Relaxed structures: ZnTe/Zn0.1875Cd0.8125Se on InP(001)

Each layer is strained to the substrate's lattice, and an alloy is one quasirandom cell.

A superlattice of the two layers (Cd20Se24Te24Zn28), relaxed in r2SCAN:
96
Lattice="8.3226 0 0 0 8.3226 0 0 0 37.5731" pbc="T T T"
Zn 4.161 0 0.842
Zn 0 4.161 0.837
Zn 4.161 4.161 0.8
Zn 0 0 0.854
Te 2.085 0 2.413
Te 6.238 0 2.413
Te 2.091 4.161 2.39
Te 6.232 4.161 2.39
Zn 2.088 2.088 3.969
Zn 6.235 2.088 3.969
Zn 2.088 6.235 3.969
Zn 6.235 6.235 3.969
Te 0 2.083 5.535
Te 4.161 2.083 5.546
Te 0 6.24 5.535
Te 4.161 6.24 5.546
Zn 0 0 7.109
Zn 4.161 0 7.115
Zn 0 4.161 7.109
Zn 4.161 4.161 7.115
Te 2.081 0 8.686
Te 6.242 0 8.686
Te 2.08 4.161 8.681
Te 6.243 4.161 8.681
Zn 2.084 2.084 10.256
Zn 6.239 2.084 10.256
Zn 2.084 6.238 10.256
Zn 6.239 6.238 10.256
Te 0 2.086 11.823
Te 4.161 2.092 11.835
Te 0 6.237 11.823
Te 4.161 6.231 11.835
Zn 0 0 13.383
Zn 4.161 0 13.389
Zn 0 4.161 13.403
Zn 4.161 4.161 13.433
Te 2.078 0 14.954
Te 6.245 0 14.954
Te 2.063 4.161 14.996
Te 6.259 4.161 14.996
Zn 2.057 2.061 16.551
Zn 6.266 2.061 16.551
Zn 2.057 6.262 16.551
Zn 6.266 6.262 16.551
Te 0 1.988 18.149
Te 4.161 2.08 18.075
Te 4.161 6.243 18.074
Te 0 6.334 18.149
Zn 0 0 19.854
Cd 4.161 0 19.916
Cd 0 4.161 19.855
Cd 4.161 4.161 19.911
Se 1.941 0 21.356
Se 6.382 0 21.356
Se 2.056 4.161 21.481
Se 6.267 4.161 21.481
Cd 1.991 2.045 23.03
Cd 6.331 2.045 23.03
Cd 1.991 6.277 23.03
Cd 6.331 6.277 23.03
Se 4.161 2.069 24.504
Se 4.161 6.254 24.504
Se 0 2.077 24.765
Se 0 6.246 24.765
Zn 0 0 26.108
Cd 4.161 0 26.105
Zn 0 4.161 26.112
Cd 4.161 4.161 26.096
Se 1.968 0 27.551
Se 6.354 0 27.551
Se 1.965 4.161 27.571
Se 6.357 4.161 27.571
Cd 2.009 2.067 29.171
Cd 6.314 2.067 29.171
Cd 2.009 6.255 29.171
Cd 6.314 6.255 29.171
Se 4.161 2.083 30.676
Se 4.161 6.24 30.676
Se 0 1.971 30.874
Se 0 6.351 30.874
Zn 0 0 32.332
Cd 4.161 0 32.285
Cd 0 4.161 32.333
Cd 4.161 4.161 32.283
Se 1.983 0 33.78
Se 6.339 0 33.78
Se 2.098 4.161 33.904
Se 6.224 4.161 33.904
Cd 2.066 2.042 35.449
Cd 6.257 2.042 35.449
Cd 2.066 6.28 35.449
Cd 6.257 6.28 35.449
Se 0 2.073 37.083
Se 4.161 2.059 37.053
Se 0 6.25 37.083
Se 4.161 6.264 37.053
